Relaxed structures: I4/mcm Pt3Ge(101) on P42/mnm SnO2(101)

2 cells of Pt3Ge(101) on 2 of SnO2(101), with [11-1] along [10-1]; the film is strained by +2.8% and −1.1% in the plane and −0.3% along its normal. The learned potential PET-MAD placed the film on the substrate, for up to three pairs of terminations. DFT then relaxed up to 6 Å on each side of the interface, with the rest of the substrate held and the rest of the film rigid, and the same atoms of each slab alone.

The strained slab of I4/mcm Pt3Ge(101) alone (12 Ge and 36 Pt atoms), relaxed in r2SCAN+rVV10:
48
Lattice="0 5.7317 0 -9.5039 0 0 0 0 25.6" pbc="T T F"
Pt -5.332 0.85 7.029
Pt -0.581 3.716 7.029
Ge -0.536 0.432 7.097
Ge -5.288 3.298 7.097
Pt -7.974 1.804 7.242
Pt -3.222 4.67 7.242
Pt -2.656 1.728 7.438
Pt -7.408 4.594 7.438
Ge -7.005 0.653 9.192
Ge -2.253 3.519 9.192
Pt -0.367 1.932 9.256
Pt -5.119 4.798 9.256
Pt -4.723 1.954 9.41
Pt -9.475 4.82 9.41
Pt -2.551 0.252 9.837
Pt -7.303 3.118 9.836
Pt -8.32 0.691 11.287
Pt -3.568 3.557 11.287
Ge -3.955 0.312 11.801
Pt -1.416 1.91 11.789
Ge -8.707 3.178 11.801
Pt -6.168 4.776 11.789
Pt -5.839 1.899 11.932
Pt -1.087 4.765 11.932
Pt -3.482 1.942 13.654
Pt -8.234 4.807 13.654
Ge -0.649 0.654 13.81
Ge -5.401 3.52 13.81
Pt -7.929 1.946 13.858
Pt -3.177 4.812 13.858
Pt -5.789 0.282 14.353
Pt -1.037 3.148 14.353
Pt -2.007 0.745 15.796
Pt -6.759 3.611 15.796
Pt -4.574 1.941 16.155
Pt -9.326 4.807 16.155
Pt -8.94 1.989 16.392
Pt -4.188 4.854 16.392
Ge -7.104 0.327 16.456
Ge -2.352 3.193 16.456
Pt -6.638 2.088 18.184
Pt -1.886 4.954 18.184
Pt -1.363 2.018 18.382
Pt -6.115 4.884 18.382
Ge -4.025 0.513 18.547
Ge -8.777 3.379 18.547
Pt -8.767 0.09 18.58
Pt -4.015 2.956 18.58
